Relaxed structures from a DFT study of Re at the Σ5 (310)[001] symmetric tilt grain boundary in bcc Mo

They can include metastable forms and reference structures, such as a clean host or a free molecule. Learned potentials proposed many of the starting structures, and made any amorphous part.

A periodic cell (Mo129Re), relaxed in r2SCAN with the first 15 atoms held:
130
Lattice="7.8769 4.9818 0 -7.8769 4.9818 0 0 0 26.3914" pbc="T T T"
Mo -4.726 4.444 0
Mo -1.575 4.444 0
Mo 1.575 4.444 0
Mo 4.726 4.444 0
Mo 0 9.426 0
Mo -1.998 1.502 1.194
Mo 1.153 1.502 1.194
Mo -3.573 6.484 1.194
Mo -0.422 6.484 1.194
Mo 2.728 6.484 1.194
Mo -1.153 1.502 25.198
Mo 1.998 1.502 25.198
Mo -2.728 6.484 25.198
Mo 0.422 6.484 25.198
Mo 3.573 6.484 25.198
Mo -3.469 3.499 2.115
Mo -0.319 3.499 2.114
Mo 2.832 3.498 2.114
Mo -1.894 8.48 2.114
Mo 1.257 8.48 2.113
Mo -0.337 0.488 3.112
Mo -5.063 5.47 3.113
Mo -1.912 5.47 3.112
Mo 1.239 5.47 3.112
Mo 4.39 5.47 3.111
Mo -1.903 2.498 4.118
Mo 1.248 2.498 4.118
Mo -3.478 7.48 4.117
Mo -0.327 7.48 4.118
Mo 2.823 7.48 4.117
Mo -6.629 4.482 5.1
Mo -3.478 4.484 5.104
Mo -0.328 4.483 5.102
Mo 2.823 4.482 5.101
Mo 5.974 4.483 5.102
Mo -0.33 1.492 6.094
Mo -5.056 6.473 6.097
Mo -1.906 6.473 6.097
Mo 1.246 6.473 6.096
Mo 4.396 6.474 6.094
Mo -5.053 3.492 7.102
Mo -1.903 3.491 7.104
Mo 1.247 3.492 7.103
Mo 4.397 3.491 7.103
Mo -0.328 8.474 7.106
Mo -6.624 5.484 8.094
Mo -3.477 5.483 8.104
Mo -0.327 5.479 8.099
Mo 2.821 5.483 8.093
Mo 5.974 5.483 8.098
Mo -3.475 2.484 9.08
Mo -0.323 2.48 9.083
Mo 2.829 2.483 9.083
Mo -1.9 7.465 9.077
Mo 1.251 7.468 9.081
Mo -5.07 4.487 10.086
Mo -1.913 4.492 10.089
Mo 1.246 4.49 10.086
Mo 4.391 4.497 10.079
Mo -0.338 9.475 10.091
Mo -1.89 1.481 11.091
Mo 1.269 1.485 11.091
Mo -3.447 6.481 11.105
Mo -0.311 6.465 11.083
Mo 2.835 6.464 11.084
Mo -3.573 3.48 12.002
Mo -0.413 3.488 12.004
Mo 2.758 3.485 11.998
Re -1.959 8.474 11.962
Mo 1.147 8.46 12.006
Mo -0.003 0.539 13.199
Mo -4.731 5.512 13.194
Mo -1.584 5.541 13.189
Mo 1.575 5.516 13.192
Mo 4.73 5.499 13.183
Mo -2.73 3.47 14.386
Mo 0.421 3.469 14.385
Mo 3.571 3.456 14.391
Mo -1.169 8.437 14.369
Mo 1.99 8.448 14.391
Mo -1.262 1.469 15.305
Mo 1.89 1.47 15.308
Mo -2.838 6.448 15.323
Mo 0.312 6.455 15.307
Mo 3.466 6.452 15.303
Mo -4.393 4.481 16.305
Mo -1.241 4.482 16.305
Mo 1.911 4.483 16.304
Mo 5.062 4.483 16.303
Mo 0.332 9.464 16.305
Mo -2.825 2.474 17.309
Mo 0.326 2.476 17.311
Mo 3.476 2.475 17.314
Mo -1.248 7.459 17.311
Mo 1.902 7.457 17.312
Mo -5.975 5.473 18.296
Mo -2.823 5.471 18.3
Mo 0.328 5.474 18.296
Mo 3.479 5.474 18.295
Mo 6.629 5.473 18.295
Mo -4.398 3.484 19.288
Mo -1.248 3.483 19.288
Mo 1.903 3.484 19.289
Mo 5.054 3.483 19.288
Mo 0.328 8.465 19.289
Mo 0.328 1.485 20.297
Mo -4.398 6.467 20.298
Mo -1.247 6.467 20.297
Mo 1.903 6.466 20.297
Mo 5.054 6.467 20.296
Mo -5.972 4.477 21.29
Mo -2.82 4.476 21.291
Mo 0.33 4.477 21.29
Mo 3.481 4.477 21.29
Mo 6.631 4.477 21.29
Mo -1.246 2.493 22.274
Mo 1.904 2.493 22.275
Mo -2.822 7.475 22.275
Mo 0.329 7.475 22.274
Mo 3.48 7.475 22.274
Mo 0.336 0.485 23.28
Mo -4.39 5.467 23.281
Mo -1.239 5.467 23.28
Mo 1.911 5.467 23.281
Mo 5.062 5.467 23.28
Mo -2.833 3.497 24.281
Mo 0.318 3.497 24.28
Mo 3.469 3.497 24.28
Mo -1.258 8.479 24.28
Mo 1.893 8.479 24.28

A periodic cell (Mo129Re), relaxed in r2SCAN with the first 15 atoms held:
130
Lattice="7.8769 4.9818 0 -7.8769 4.9818 0 0 0 26.3914" pbc="T T T"
Mo -4.726 4.444 0
Mo -1.575 4.444 0
Mo 1.575 4.444 0
Mo 4.726 4.444 0
Mo 0 9.426 0
Mo -1.998 1.502 1.194
Mo 1.153 1.502 1.194
Mo -3.573 6.484 1.194
Mo -0.422 6.484 1.194
Mo 2.728 6.484 1.194
Mo -1.153 1.502 25.198
Mo 1.998 1.502 25.198
Mo -2.728 6.484 25.198
Mo 0.422 6.484 25.198
Mo 3.573 6.484 25.198
Mo -3.47 3.496 2.114
Mo -0.319 3.496 2.114
Mo 2.832 3.496 2.113
Mo -1.895 8.478 2.113
Mo 1.256 8.478 2.114
Mo -0.337 0.484 3.111
Mo -5.064 5.466 3.112
Mo -1.913 5.466 3.111
Mo 1.238 5.465 3.111
Mo 4.389 5.466 3.111
Mo -1.905 2.492 4.118
Mo 1.246 2.492 4.117
Mo -3.48 7.473 4.118
Mo -0.329 7.473 4.117
Mo 2.822 7.473 4.118
Mo -6.63 4.475 5.102
Mo -3.479 4.476 5.103
Mo -0.328 4.475 5.102
Mo 2.822 4.475 5.101
Mo 5.973 4.476 5.101
Mo -0.332 1.482 6.094
Mo -5.058 6.465 6.096
Mo -1.907 6.464 6.094
Mo 1.244 6.465 6.094
Mo 4.394 6.464 6.096
Mo -5.056 3.479 7.104
Mo -1.906 3.48 7.105
Mo 1.243 3.482 7.101
Mo 4.397 3.48 7.103
Mo -0.328 8.463 7.101
Mo -6.631 5.469 8.096
Mo -3.481 5.468 8.097
Mo -0.329 5.468 8.096
Mo 2.822 5.467 8.1
Mo 5.972 5.469 8.099
Mo -3.477 2.467 9.084
Mo -0.32 2.467 9.081
Mo 2.828 2.468 9.082
Mo -1.898 7.456 9.073
Mo 1.247 7.45 9.08
Mo -5.07 4.471 10.083
Mo -1.912 4.479 10.086
Mo 1.239 4.479 10.089
Mo 4.387 4.473 10.088
Mo -0.342 9.46 10.089
Re -3.463 6.44 11.047
Mo -1.887 1.47 11.091
Mo 1.272 1.469 11.081
Mo -0.324 6.453 11.076
Mo 2.835 6.453 11.092
Mo -3.571 3.491 11.997
Mo -0.414 3.475 12.002
Mo 2.74 3.458 12.01
Mo -2.021 8.433 12.009
Mo 1.146 8.454 12.005
Mo 0.016 0.539 13.198
Mo -1.595 5.533 13.183
Mo 1.564 5.511 13.192
Mo 4.725 5.511 13.19
Mo -4.697 5.56 13.19
Mo -2.734 3.482 14.388
Mo 0.416 3.48 14.394
Mo 3.561 3.488 14.406
Mo -1.163 8.465 14.386
Mo 1.992 8.467 14.385
Mo -1.258 1.487 15.303
Mo 1.893 1.49 15.311
Mo -2.834 6.471 15.314
Mo 0.317 6.471 15.303
Mo 3.468 6.471 15.303
Mo -4.392 4.499 16.302
Mo -1.241 4.498 16.305
Mo 1.909 4.502 16.309
Mo 5.062 4.501 16.309
Mo 0.336 9.481 16.303
Mo -2.823 2.49 17.31
Mo 0.327 2.489 17.314
Mo 3.478 2.489 17.317
Mo -1.245 7.472 17.312
Mo 1.905 7.472 17.309
Mo -5.972 5.486 18.297
Mo -2.822 5.485 18.297
Mo 0.329 5.487 18.296
Mo 3.48 5.487 18.297
Mo 6.631 5.486 18.296
Mo -4.398 3.495 19.288
Mo -1.247 3.494 19.289
Mo 1.904 3.495 19.29
Mo 5.055 3.495 19.29
Mo 0.329 8.477 19.288
Mo 0.329 1.494 20.298
Mo -4.397 6.476 20.299
Mo -1.246 6.476 20.297
Mo 1.904 6.476 20.297
Mo 5.055 6.476 20.297
Mo -5.97 4.484 21.291
Mo -2.82 4.484 21.291
Mo 0.331 4.485 21.291
Mo 3.482 4.484 21.291
Mo 6.633 4.484 21.291
Mo -1.246 2.499 22.275
Mo 1.905 2.499 22.275
Mo -2.821 7.481 22.275
Mo 0.33 7.481 22.275
Mo 3.481 7.481 22.275
Mo 0.336 0.49 23.281
Mo -4.39 5.471 23.281
Mo -1.239 5.472 23.28
Mo 1.911 5.471 23.28
Mo 5.062 5.472 23.28
Mo -2.833 3.499 24.28
Mo 0.317 3.499 24.28
Mo 3.468 3.499 24.28
Mo -1.258 8.481 24.28
Mo 1.893 8.481 24.28

A periodic cell (Mo129Re), relaxed in r2SCAN with the first 15 atoms held:
130
Lattice="7.8769 4.9818 0 -7.8769 4.9818 0 0 0 26.3914" pbc="T T T"
Mo -4.726 4.444 0
Mo -1.575 4.444 0
Mo 1.575 4.444 0
Mo 4.726 4.444 0
Mo 0 9.426 0
Mo -1.998 1.502 1.194
Mo 1.153 1.502 1.194
Mo -3.573 6.484 1.194
Mo -0.422 6.484 1.194
Mo 2.728 6.484 1.194
Mo -1.153 1.502 25.198
Mo 1.998 1.502 25.198
Mo -2.728 6.484 25.198
Mo 0.422 6.484 25.198
Mo 3.573 6.484 25.198
Mo -3.469 3.498 2.114
Mo -0.319 3.498 2.114
Mo 2.832 3.498 2.115
Mo -1.894 8.48 2.115
Mo 1.257 8.48 2.115
Mo -0.336 0.487 3.112
Mo -5.062 5.468 3.112
Mo -1.912 5.468 3.112
Mo 1.239 5.469 3.112
Mo 4.39 5.468 3.112
Mo -1.903 2.496 4.119
Mo 1.248 2.496 4.119
Mo -3.478 7.477 4.118
Mo -0.328 7.477 4.118
Mo 2.823 7.477 4.119
Mo -6.628 4.48 5.103
Mo -3.478 4.48 5.103
Mo -0.327 4.48 5.103
Mo 2.824 4.48 5.103
Mo 5.974 4.48 5.103
Mo -0.33 1.488 6.097
Mo -5.056 6.469 6.096
Mo -1.905 6.47 6.096
Mo 1.247 6.469 6.095
Mo 4.397 6.47 6.096
Mo -5.053 3.487 7.105
Mo -1.903 3.487 7.107
Mo 1.248 3.487 7.105
Mo 4.399 3.487 7.105
Mo -0.327 8.469 7.104
Mo -6.627 5.479 8.098
Mo -3.476 5.478 8.101
Mo -0.324 5.478 8.101
Mo 2.825 5.477 8.099
Mo 5.976 5.476 8.1
Mo -3.473 2.478 9.082
Mo -0.323 2.479 9.085
Mo 2.827 2.481 9.08
Mo -1.896 7.46 9.084
Mo 1.256 7.463 9.077
Mo -5.058 4.49 10.086
Mo -1.907 4.486 10.09
Mo 1.24 4.488 10.089
Mo 4.392 4.483 10.09
Mo -0.333 9.467 10.087
Mo -1.883 1.476 11.088
Mo 1.269 1.477 11.087
Mo -3.455 6.452 11.096
Mo -0.313 6.46 11.096
Mo 2.839 6.46 11.087
Mo -3.564 3.475 12.001
Mo -0.421 3.483 12.009
Mo 2.735 3.472 12.005
Mo -1.989 8.451 12.008
Mo 1.169 8.465 11.998
Mo 0.005 0.532 13.195
Mo -4.703 5.516 13.204
Re -1.576 5.532 13.194
Mo 1.555 5.516 13.185
Mo 4.724 5.513 13.194
Mo -2.728 3.479 14.386
Mo 0.415 3.472 14.394
Mo 3.56 3.48 14.396
Mo -1.16 8.447 14.385
Mo 1.992 8.45 14.389
Mo -1.265 1.475 15.304
Mo 1.89 1.477 15.306
Mo -2.836 6.459 15.297
Mo 0.307 6.452 15.297
Mo 3.46 6.458 15.305
Mo -4.392 4.489 16.304
Mo -1.244 4.487 16.303
Mo 1.906 4.492 16.306
Mo 5.059 4.487 16.305
Mo 0.334 9.466 16.302
Mo -2.826 2.48 17.307
Mo 0.324 2.479 17.31
Mo 3.472 2.482 17.315
Mo -1.253 7.461 17.308
Mo 1.901 7.463 17.312
Mo -5.975 5.478 18.295
Mo -2.825 5.479 18.293
Mo 0.327 5.479 18.293
Mo 3.477 5.48 18.296
Mo 6.629 5.477 18.295
Mo -4.4 3.488 19.287
Mo -1.249 3.488 19.285
Mo 1.901 3.488 19.287
Mo 5.052 3.488 19.288
Mo 0.326 8.47 19.288
Mo 0.327 1.488 20.296
Mo -4.399 6.47 20.297
Mo -1.248 6.47 20.296
Mo 1.903 6.47 20.297
Mo 5.053 6.471 20.295
Mo -5.972 4.479 21.289
Mo -2.822 4.48 21.289
Mo 0.329 4.48 21.29
Mo 3.48 4.48 21.29
Mo 6.631 4.48 21.29
Mo -1.247 2.496 22.274
Mo 1.904 2.496 22.274
Mo -2.822 7.477 22.274
Mo 0.329 7.478 22.274
Mo 3.479 7.478 22.274
Mo 0.335 0.487 23.28
Mo -4.391 5.469 23.28
Mo -1.24 5.469 23.279
Mo 1.911 5.469 23.28
Mo 5.061 5.469 23.279
Mo -2.833 3.498 24.28
Mo 0.318 3.498 24.28
Mo 3.468 3.498 24.28
Mo -1.258 8.48 24.279
Mo 1.893 8.48 24.279

A periodic cell (Mo129Re), relaxed in r2SCAN with the first 15 atoms held:
130
Lattice="7.8769 4.9818 0 -7.8769 4.9818 0 0 0 26.3914" pbc="T T T"
Mo -4.726 4.444 0
Mo -1.575 4.444 0
Mo 1.575 4.444 0
Mo 4.726 4.444 0
Mo 0 9.426 0
Mo -1.998 1.502 1.194
Mo 1.153 1.502 1.194
Mo -3.573 6.484 1.194
Mo -0.422 6.484 1.194
Mo 2.728 6.484 1.194
Mo -1.153 1.502 25.198
Mo 1.998 1.502 25.198
Mo -2.728 6.484 25.198
Mo 0.422 6.484 25.198
Mo 3.573 6.484 25.198
Mo -3.47 3.497 2.113
Mo -0.319 3.497 2.114
Mo 2.831 3.497 2.113
Mo -1.895 8.479 2.114
Mo 1.256 8.479 2.114
Mo -0.338 0.485 3.111
Mo -5.064 5.467 3.111
Mo -1.913 5.468 3.112
Mo 1.237 5.467 3.111
Mo 4.388 5.467 3.111
Mo -1.905 2.494 4.117
Mo 1.246 2.494 4.117
Mo -3.481 7.476 4.118
Mo -0.33 7.476 4.122
Mo 2.821 7.476 4.118
Mo -6.632 4.478 5.102
Mo -3.48 4.479 5.101
Mo -0.33 4.478 5.102
Mo 2.82 4.479 5.1
Mo 5.971 4.479 5.102
Mo -0.334 1.486 6.095
Mo -5.058 6.469 6.092
Mo -1.908 6.468 6.097
Mo 1.242 6.468 6.097
Mo 4.391 6.469 6.092
Mo -5.059 3.485 7.103
Mo -1.907 3.483 7.103
Mo 1.244 3.482 7.103
Mo 4.395 3.485 7.103
Mo -0.332 8.469 7.112
Mo -6.635 5.473 8.097
Mo -3.486 5.471 8.096
Mo -0.331 5.471 8.099
Mo 2.823 5.472 8.095
Mo 5.971 5.474 8.095
Mo -3.479 2.476 9.079
Mo -0.327 2.468 9.081
Mo 2.825 2.475 9.079
Mo -1.901 7.462 9.081
Mo 1.246 7.459 9.081
Mo -5.075 4.485 10.085
Mo -1.918 4.485 10.086
Mo 1.239 4.484 10.086
Mo 4.393 4.486 10.082
Re -0.343 9.463 10.081
Mo -1.887 1.469 11.078
Mo 1.257 1.472 11.08
Mo -3.466 6.461 11.083
Mo -0.314 6.462 11.079
Mo 2.838 6.458 11.081
Mo -3.577 3.477 12.006
Mo -0.422 3.476 12.002
Mo 2.737 3.48 12.002
Mo -1.984 8.462 11.996
Mo 1.154 8.458 12
Mo 0.006 0.535 13.196
Mo -4.727 5.519 13.191
Mo -1.573 5.521 13.191
Mo 1.58 5.519 13.194
Mo 4.734 5.516 13.19
Mo -2.727 3.476 14.388
Mo 0.422 3.476 14.388
Mo 3.572 3.474 14.391
Mo -1.153 8.455 14.388
Mo 2 8.457 14.39
Mo -1.253 1.479 15.305
Mo 1.895 1.48 15.308
Mo -2.831 6.462 15.307
Mo 0.321 6.463 15.306
Mo 3.473 6.462 15.306
Mo -4.388 4.493 16.305
Mo -1.237 4.493 16.304
Mo 1.914 4.493 16.305
Mo 5.064 4.492 16.305
Mo 0.338 9.475 16.307
Mo -2.82 2.484 17.311
Mo 0.331 2.484 17.311
Mo 3.482 2.484 17.312
Mo -1.244 7.466 17.311
Mo 1.907 7.465 17.311
Mo -5.97 5.481 18.297
Mo -2.818 5.481 18.297
Mo 0.332 5.481 18.296
Mo 3.483 5.481 18.296
Mo 6.634 5.481 18.296
Mo -4.395 3.49 19.288
Mo -1.244 3.49 19.288
Mo 1.907 3.49 19.288
Mo 5.058 3.49 19.288
Mo 0.331 8.472 19.289
Mo 0.331 1.49 20.297
Mo -4.395 6.472 20.297
Mo -1.245 6.472 20.297
Mo 1.906 6.472 20.297
Mo 5.057 6.472 20.297
Mo -5.969 4.481 21.291
Mo -2.818 4.481 21.291
Mo 0.333 4.481 21.29
Mo 3.483 4.481 21.29
Mo 6.634 4.481 21.29
Mo -1.244 2.497 22.275
Mo 1.906 2.497 22.275
Mo -2.82 7.479 22.275
Mo 0.331 7.479 22.275
Mo 3.482 7.479 22.275
Mo 0.337 0.488 23.28
Mo -4.389 5.47 23.28
Mo -1.238 5.47 23.28
Mo 1.912 5.47 23.28
Mo 5.063 5.47 23.28
Mo -2.832 3.498 24.28
Mo 0.318 3.498 24.28
Mo 3.469 3.498 24.28
Mo -1.257 8.48 24.28
Mo 1.894 8.48 24.28

A slab (Mo129Re), relaxed in r2SCAN with the first 15 atoms held:
130
Lattice="7.8769 4.9818 0 -7.8769 4.9818 0 0 0 37.72" pbc="T T F"
Mo -1.161 1.522 17.173
Mo 1.989 1.522 17.173
Mo -2.737 6.504 17.173
Mo 0.414 6.504 17.173
Mo 3.565 6.504 17.173
Mo -4.721 4.457 18.357
Mo -1.57 4.457 18.357
Mo 1.581 4.457 18.357
Mo 4.732 4.457 18.357
Mo 0.005 9.439 18.357
Mo -1.973 1.498 19.564
Mo 1.178 1.498 19.564
Mo -3.548 6.48 19.564
Mo -0.397 6.48 19.564
Mo 2.754 6.48 19.564
Mo -2.823 3.408 6.492
Mo 0.328 3.408 6.492
Mo 3.478 3.408 6.492
Mo -1.248 8.39 6.492
Mo 1.903 8.39 6.492
Mo -1.251 1.572 7.282
Mo 1.9 1.572 7.282
Mo -2.827 6.554 7.282
Mo 0.324 6.554 7.282
Mo 3.475 6.554 7.282
Mo -4.403 4.506 8.245
Mo -1.252 4.506 8.245
Mo 1.898 4.506 8.246
Mo 5.049 4.506 8.246
Mo 0.323 9.488 8.245
Mo -2.825 2.499 9.289
Mo 0.326 2.499 9.289
Mo 3.477 2.499 9.29
Mo -1.249 7.481 9.289
Mo 1.901 7.481 9.289
Mo -5.977 5.487 10.256
Mo -2.826 5.487 10.256
Mo 0.325 5.487 10.256
Mo 3.475 5.487 10.256
Mo 6.626 5.487 10.256
Mo -4.399 3.505 11.27
Mo -1.248 3.505 11.27
Mo 1.903 3.505 11.27
Mo 5.053 3.505 11.27
Mo 0.327 8.487 11.27
Mo 0.321 1.515 12.264
Mo -4.405 6.497 12.265
Mo -1.255 6.497 12.264
Mo 1.896 6.497 12.265
Mo 5.047 6.497 12.264
Mo -5.981 4.505 13.257
Mo -2.83 4.505 13.257
Mo 0.32 4.505 13.257
Mo 3.471 4.505 13.257
Mo 6.622 4.505 13.257
Mo -1.252 2.519 14.248
Mo 1.898 2.519 14.248
Mo -2.828 7.501 14.248
Mo 0.323 7.501 14.249
Mo 3.474 7.501 14.249
Mo 0.328 0.51 15.246
Mo -4.398 5.492 15.247
Mo -1.248 5.492 15.247
Mo 1.903 5.492 15.247
Mo 5.054 5.492 15.247
Mo -2.84 3.519 16.249
Mo 0.31 3.519 16.249
Mo 3.461 3.519 16.249
Mo -1.265 8.501 16.249
Mo 1.886 8.501 16.249
Mo -3.456 3.493 20.467
Mo -0.305 3.493 20.467
Mo 2.846 3.493 20.467
Mo -1.88 8.475 20.467
Mo 1.27 8.475 20.467
Mo -0.319 0.48 21.474
Mo -5.045 5.462 21.473
Mo -1.894 5.463 21.474
Mo 1.256 5.462 21.474
Mo 4.407 5.462 21.473
Mo -1.888 2.494 22.484
Mo 1.263 2.494 22.484
Mo -3.464 7.476 22.486
Mo -0.313 7.477 22.489
Mo 2.838 7.476 22.486
Mo -6.609 4.48 23.462
Mo -3.458 4.48 23.459
Mo -0.308 4.479 23.461
Mo 2.842 4.48 23.459
Mo 5.993 4.48 23.462
Mo -0.309 1.489 24.459
Mo -5.032 6.472 24.454
Mo -1.883 6.471 24.462
Mo 1.266 6.47 24.462
Mo 4.415 6.472 24.455
Mo -5.043 3.488 25.462
Mo -1.892 3.484 25.46
Mo 1.26 3.483 25.46
Mo 4.41 3.488 25.462
Mo -0.316 8.471 25.471
Mo -3.471 5.47 26.448
Mo 2.84 5.469 26.448
Mo -6.62 5.472 26.452
Mo -0.315 5.469 26.453
Mo 5.989 5.473 26.451
Mo -3.464 2.47 27.46
Mo -0.311 2.462 27.465
Mo 2.843 2.47 27.46
Mo -1.882 7.458 27.463
Mo 1.261 7.458 27.463
Mo -5.048 4.469 28.429
Mo -1.889 4.469 28.426
Mo 1.269 4.469 28.426
Mo 4.428 4.469 28.429
Re -0.31 9.448 28.428
Mo -1.889 1.497 29.469
Mo 1.267 1.498 29.469
Mo -3.462 6.476 29.471
Mo -0.311 6.48 29.469
Mo 2.841 6.476 29.471
Mo -3.47 3.542 30.436
Mo -0.316 3.542 30.431
Mo 2.838 3.542 30.437
Mo -1.894 8.513 30.431
Mo 1.262 8.513 30.43
Mo -0.312 0.383 31.197
Mo -5.04 5.377 31.222
Mo -1.886 5.382 31.222
Mo 1.263 5.381 31.222
Mo 4.417 5.377 31.221

A slab (Mo129Re), relaxed in r2SCAN with the first 15 atoms held:
130
Lattice="7.8769 4.9818 0 -7.8769 4.9818 0 0 0 37.72" pbc="T T F"
Mo -1.161 1.522 17.173
Mo 1.989 1.522 17.173
Mo -2.737 6.504 17.173
Mo 0.414 6.504 17.173
Mo 3.565 6.504 17.173
Mo -4.721 4.457 18.357
Mo -1.57 4.457 18.357
Mo 1.581 4.457 18.357
Mo 4.732 4.457 18.357
Mo 0.005 9.439 18.357
Mo -1.973 1.498 19.564
Mo 1.178 1.498 19.564
Mo -3.548 6.48 19.564
Mo -0.397 6.48 19.564
Mo 2.754 6.48 19.564
Mo -2.825 3.408 6.493
Mo 0.325 3.408 6.493
Mo 3.476 3.408 6.493
Mo -1.25 8.39 6.493
Mo 1.901 8.39 6.493
Mo -1.253 1.572 7.282
Mo 1.897 1.572 7.282
Mo -2.829 6.554 7.282
Mo 0.322 6.554 7.282
Mo 3.473 6.554 7.282
Mo -4.405 4.506 8.246
Mo -1.255 4.506 8.246
Mo 1.896 4.506 8.246
Mo 5.047 4.506 8.246
Mo 0.321 9.488 8.246
Mo -2.827 2.499 9.289
Mo 0.324 2.499 9.289
Mo 3.475 2.499 9.289
Mo -1.251 7.481 9.289
Mo 1.899 7.481 9.289
Mo -5.979 5.487 10.256
Mo -2.828 5.487 10.256
Mo 0.323 5.487 10.256
Mo 3.474 5.487 10.256
Mo 6.624 5.487 10.256
Mo -4.401 3.505 11.27
Mo -1.25 3.505 11.27
Mo 1.901 3.506 11.27
Mo 5.052 3.505 11.27
Mo 0.325 8.487 11.27
Mo 0.319 1.516 12.265
Mo -4.407 6.497 12.264
Mo -1.256 6.497 12.265
Mo 1.895 6.497 12.265
Mo 5.045 6.497 12.265
Mo -5.982 4.506 13.257
Mo -2.832 4.506 13.257
Mo 0.319 4.506 13.257
Mo 3.47 4.506 13.257
Mo 6.621 4.506 13.257
Mo -1.253 2.52 14.249
Mo 1.897 2.52 14.249
Mo -2.829 7.502 14.249
Mo 0.322 7.502 14.249
Mo 3.473 7.502 14.249
Mo 0.327 0.511 15.247
Mo -4.399 5.493 15.247
Mo -1.248 5.493 15.247
Mo 1.903 5.493 15.247
Mo 5.053 5.493 15.247
Mo -2.841 3.52 16.249
Mo 0.31 3.52 16.249
Mo 3.461 3.52 16.249
Mo -1.266 8.502 16.249
Mo 1.885 8.502 16.249
Mo -3.455 3.494 20.468
Mo -0.304 3.493 20.467
Mo 2.847 3.493 20.467
Mo -1.879 8.475 20.467
Mo 1.272 8.475 20.467
Mo -0.318 0.48 21.474
Mo -5.044 5.462 21.474
Mo -1.893 5.462 21.474
Mo 1.258 5.462 21.474
Mo 4.409 5.463 21.474
Mo -1.886 2.494 22.485
Mo 1.265 2.494 22.484
Mo -3.461 7.476 22.485
Mo -0.31 7.475 22.484
Mo 2.84 7.476 22.485
Mo -6.607 4.479 23.461
Mo -3.456 4.48 23.464
Mo -0.305 4.479 23.461
Mo 2.845 4.479 23.46
Mo 5.996 4.479 23.46
Mo -0.306 1.489 24.459
Mo -5.032 6.47 24.458
Mo -1.88 6.47 24.458
Mo 1.271 6.47 24.459
Mo 4.421 6.47 24.461
Mo -5.038 3.486 25.464
Mo -1.888 3.486 25.464
Mo 1.262 3.487 25.459
Mo 4.414 3.486 25.463
Mo -0.311 8.469 25.459
Mo -6.613 5.471 26.451
Mo -3.462 5.472 26.457
Mo -0.311 5.471 26.451
Mo 2.839 5.47 26.452
Mo 5.99 5.47 26.452
Mo -3.457 2.469 27.467
Mo -0.304 2.469 27.462
Mo 2.846 2.469 27.459
Mo -1.883 7.451 27.459
Mo 1.267 7.451 27.462
Mo -5.032 4.468 28.429
Mo -1.881 4.469 28.429
Mo 1.272 4.465 28.43
Mo 4.421 4.459 28.432
Mo -0.307 9.446 28.43
Mo -1.877 1.492 29.478
Mo 1.275 1.492 29.473
Re -3.456 6.481 29.466
Mo -0.31 6.474 29.474
Mo 2.842 6.474 29.478
Mo -3.461 3.549 30.434
Mo -0.302 3.542 30.438
Mo 2.858 3.526 30.427
Mo -1.904 8.508 30.427
Mo 1.257 8.524 30.438
Mo -0.289 0.4 31.224
Mo -5.016 5.395 31.219
Mo -1.896 5.394 31.219
Mo 1.255 5.381 31.224
Mo 4.421 5.386 31.224
